Relaxed structures: Pm-3m TmMg(110) on Pmc21 AlGaN2(100) [wurtzite (11-20)]

3 cells of TmMg(110) on 2 of AlGaN2(100), with [1-10] along [001]; the film is strained by −3.0% and −3.7% in the plane and +1.4% along its normal. The learned potential PET-MAD placed the film on the substrate, for up to three pairs of terminations. DFT then relaxed up to 6 Å on each side of the interface, with the rest of the substrate held and the rest of the film rigid, and the same atoms of each slab alone.

The interface (24 Al, 24 Ga, 15 Mg, 48 N and 15 Tm atoms), relaxed in r2SCAN+rVV10:
126
Lattice="5.0877 0 0 0 10.8702 0 0 0 44.8" pbc="T T F"
N 3.234 1.844 7.276
N 0.689 3.591 7.276
N 3.234 7.279 7.276
N 0.689 9.027 7.276
Al 4.994 1.993 7.488
Al 2.449 3.441 7.491
Al 4.994 7.428 7.488
Al 2.449 8.876 7.491
N 0.597 0.937 8.844
Ga 2.554 0.9 8.792
Ga 0.01 4.534 8.794
N 3.14 4.497 8.846
Ga 2.554 6.335 8.792
N 0.597 6.372 8.844
N 3.14 9.932 8.846
Ga 0.01 9.969 8.794
Al 0.003 1.819 10.435
N 3.195 1.842 10.41
N 0.65 3.593 10.41
Al 2.546 3.615 10.436
Al 0.003 7.254 10.435
N 3.195 7.277 10.41
N 0.65 9.028 10.41
Al 2.546 9.05 10.436
N 0.588 0.94 11.988
Ga 2.547 0.913 11.984
Ga 0.003 4.521 11.984
N 3.132 4.494 11.988
Ga 2.547 6.348 11.984
N 0.588 6.375 11.988
N 3.132 9.929 11.988
Ga 0.003 9.956 11.984
Al 0 1.816 13.553
N 3.199 1.854 13.553
N 0.655 3.581 13.553
Al 2.544 3.619 13.553
Al 0 7.251 13.553
N 3.199 7.289 13.553
N 0.655 9.017 13.553
Al 2.544 9.054 13.553
N 0.58 0.944 15.124
Ga 2.542 0.915 15.124
N 3.124 4.491 15.124
Ga 5.086 4.52 15.124
N 0.58 6.379 15.124
Ga 2.542 6.35 15.124
N 3.124 9.926 15.124
Ga 5.086 9.955 15.124
Al 0 1.816 16.694
N 3.199 1.854 16.694
N 0.655 3.581 16.694
Al 2.544 3.619 16.694
Al 0 7.251 16.694
N 3.199 7.289 16.694
N 0.655 9.017 16.694
Al 2.544 9.054 16.694
N 0.58 0.944 18.265
Ga 2.542 0.915 18.265
N 3.124 4.491 18.265
Ga 5.086 4.52 18.265
N 0.58 6.379 18.265
Ga 2.542 6.35 18.265
N 3.124 9.926 18.265
Ga 5.086 9.955 18.265
N 3.194 1.849 19.816
Al 5.083 1.815 19.835
N 0.646 3.586 19.833
Al 2.535 3.619 19.814
N 3.195 7.289 19.834
Al 2.543 9.049 19.85
Al 5.087 7.256 19.852
N 0.649 9.025 19.852
N 3.121 4.523 21.348
N 0.584 0.921 21.394
Ga 2.53 0.874 21.35
Ga 5.071 4.546 21.396
N 0.576 6.404 21.445
Ga 2.533 6.373 21.412
N 3.12 9.901 21.447
Ga 5.082 9.939 21.447
N 3.22 1.847 22.839
N 0.647 3.581 22.928
Al 2.526 3.591 22.856
Al 0.017 1.814 22.964
N 3.199 7.304 22.997
Al 0.011 7.253 23.069
N 0.629 9.042 23.066
Al 2.531 9.091 23.065
N 3.131 4.354 24.398
Ga 2.586 1.137 24.466
Ga 2.645 6.186 24.495
N 0.579 1.029 24.579
Ga 5.081 4.411 24.591
N 0.629 6.388 24.651
Ga 5.044 10.023 24.674
N 2.979 9.915 24.764
Tm 1.862 8.166 26.044
Mg 4.6 1.984 26.211
Tm 2.25 4.005 26.378
Mg 4.549 6.363 26.542
Tm 1.84 0.325 26.794
Mg 4.418 9.441 27.111
Mg 2.156 5.95 29.036
Tm 4.728 4.062 29.117
Mg 2.149 2.313 29.29
Mg 2.129 9.432 29.291
Tm 4.671 0.544 29.409
Tm 4.708 7.641 29.437
Tm 2.142 0.453 31.964
Mg 4.686 2.265 31.964
Tm 2.142 4.077 31.964
Mg 4.686 5.888 31.964
Tm 2.142 7.7 31.964
Mg 4.686 9.512 31.964
Tm 4.686 0.455 34.704
Mg 2.147 2.267 34.68
Tm 4.686 4.079 34.704
Mg 2.147 5.89 34.68
Tm 4.686 7.702 34.704
Mg 2.147 9.513 34.68
Tm 2.14 0.453 37.363
Mg 4.684 2.267 37.401
Tm 2.14 4.077 37.363
Mg 4.684 5.89 37.401
Tm 2.14 7.7 37.363
Mg 4.684 9.514 37.401

The strained slab of Pm-3m TmMg(110) alone (15 Mg and 15 Tm atoms), relaxed in r2SCAN+rVV10:
30
Lattice="5.0877 0 0 0 10.8702 0 0 0 24" pbc="T T F"
Mg 4.602 2.269 6.453
Mg 4.602 5.892 6.452
Mg 4.602 9.515 6.452
Tm 2.058 0.457 6.944
Tm 2.058 4.08 6.943
Tm 2.058 7.704 6.944
Tm 4.602 0.457 9.259
Tm 4.602 4.08 9.259
Tm 4.602 7.704 9.26
Mg 2.058 2.268 9.515
Mg 2.058 5.892 9.515
Mg 2.058 9.515 9.516
Tm 2.057 0.456 12.049
Mg 4.601 2.268 12.049
Tm 2.057 4.08 12.049
Mg 4.601 5.891 12.049
Tm 2.057 7.703 12.049
Mg 4.601 9.515 12.049
Tm 4.601 0.458 14.789
Mg 2.062 2.27 14.765
Tm 4.601 4.082 14.789
Mg 2.062 5.893 14.765
Tm 4.601 7.705 14.789
Mg 2.062 9.517 14.765
Tm 2.056 0.457 17.447
Tm 2.056 4.08 17.447
Tm 2.056 7.703 17.447
Mg 4.6 2.27 17.485
Mg 4.6 5.894 17.485
Mg 4.6 9.517 17.485

The interface (24 Al, 24 Ga, 15 Mg, 48 N and 15 Tm atoms), relaxed in r2SCAN+rVV10:
126
Lattice="5.0877 0 0 0 10.8702 0 0 0 44.8" pbc="T T F"
N 0.616 0.947 7.241
N 3.158 4.485 7.242
N 0.616 6.382 7.241
N 3.158 9.92 7.242
Ga 2.424 0.736 7.421
Ga 4.968 4.695 7.421
Ga 2.424 6.171 7.421
Ga 4.968 10.13 7.421
Al 0.004 1.836 8.749
Al 2.545 3.597 8.748
Al 0.004 7.271 8.749
Al 2.545 9.032 8.748
N 3.204 1.845 8.774
N 0.656 3.588 8.775
N 3.204 7.28 8.774
N 0.656 9.024 8.775
Ga 2.541 0.906 10.374
N 0.579 0.953 10.351
N 3.122 4.481 10.35
Ga 5.083 4.528 10.375
Ga 2.541 6.341 10.374
N 0.579 6.388 10.351
N 3.122 9.916 10.35
Ga 5.083 9.963 10.375
Al 5.086 1.818 11.926
N 3.194 1.85 11.924
N 0.649 3.585 11.925
Al 2.541 3.617 11.925
N 3.194 7.285 11.924
Al 5.086 7.253 11.926
N 0.649 9.02 11.925
Al 2.541 9.052 11.925
N 0.58 0.944 13.493
Ga 2.542 0.915 13.493
N 3.124 4.491 13.493
Ga 5.086 4.52 13.493
N 0.58 6.379 13.493
Ga 2.542 6.35 13.493
N 3.124 9.926 13.493
Ga 5.086 9.955 13.493
Al 0 1.816 15.064
N 3.199 1.854 15.064
N 0.655 3.581 15.064
Al 2.544 3.619 15.064
Al 0 7.251 15.064
N 3.199 7.289 15.064
N 0.655 9.017 15.064
Al 2.544 9.054 15.064
N 0.58 0.944 16.635
Ga 2.542 0.915 16.635
N 3.124 4.491 16.635
Ga 5.086 4.52 16.635
N 0.58 6.379 16.635
Ga 2.542 6.35 16.635
N 3.124 9.926 16.635
Ga 5.086 9.955 16.635
Al 0 1.816 18.206
N 3.199 1.854 18.206
N 0.655 3.581 18.206
Al 2.544 3.619 18.206
Al 0 7.251 18.206
N 3.199 7.289 18.206
N 0.655 9.017 18.206
Al 2.544 9.054 18.206
N 0.578 0.941 19.772
Ga 2.535 0.915 19.763
N 3.121 4.497 19.773
Ga 5.081 4.52 19.783
Ga 2.535 6.347 19.781
N 0.575 6.376 19.788
N 3.123 9.929 19.761
Ga 5.079 9.953 19.768
Al 5.074 1.831 21.33
N 3.184 1.865 21.324
Al 2.529 3.632 21.339
N 0.644 9 21.323
Al 2.529 9.033 21.306
N 0.637 3.601 21.369
Al 5.075 7.237 21.369
N 3.181 7.267 21.376
N 3.131 9.924 22.83
N 0.575 0.922 22.875
Ga 2.523 0.884 22.861
N 3.114 4.512 22.921
Ga 5.079 9.944 22.89
Ga 5.077 4.515 22.99
N 0.549 6.382 22.98
Ga 2.511 6.375 22.973
N 3.188 1.771 24.42
Al 5.06 1.782 24.433
Al 2.53 3.497 24.404
Al 2.52 9.136 24.4
N 0.664 3.524 24.515
Al 5.052 7.316 24.548
N 0.648 9.047 24.454
N 3.133 7.31 24.635
Mg 5.011 10.083 26.139
Tm 2.505 5.753 26.175
Tm 2.585 1.209 26.455
Mg 4.98 3.74 26.506
Tm 2.46 8.691 27.211
Mg 5.076 6.813 27.332
Tm 5.077 1.356 29.015
Mg 2.498 3.279 29.074
Mg 2.489 6.718 29.457
Tm 5.041 4.938 29.619
Tm 5.04 8.776 29.562
Mg 2.518 10.601 29.569
Tm 2.49 1.417 32.135
Mg 5.034 3.228 32.135
Tm 2.49 5.04 32.135
Mg 5.034 6.852 32.135
Tm 2.49 8.663 32.135
Mg 5.034 10.475 32.135
Tm 5.034 1.419 34.875
Mg 2.495 3.23 34.851
Tm 5.034 5.042 34.875
Mg 2.495 6.854 34.851
Tm 5.034 8.665 34.875
Mg 2.495 10.477 34.851
Tm 2.489 1.417 37.534
Tm 2.489 5.04 37.534
Tm 2.489 8.664 37.534
Mg 5.032 3.23 37.572
Mg 5.032 6.854 37.572
Mg 5.032 10.477 37.572
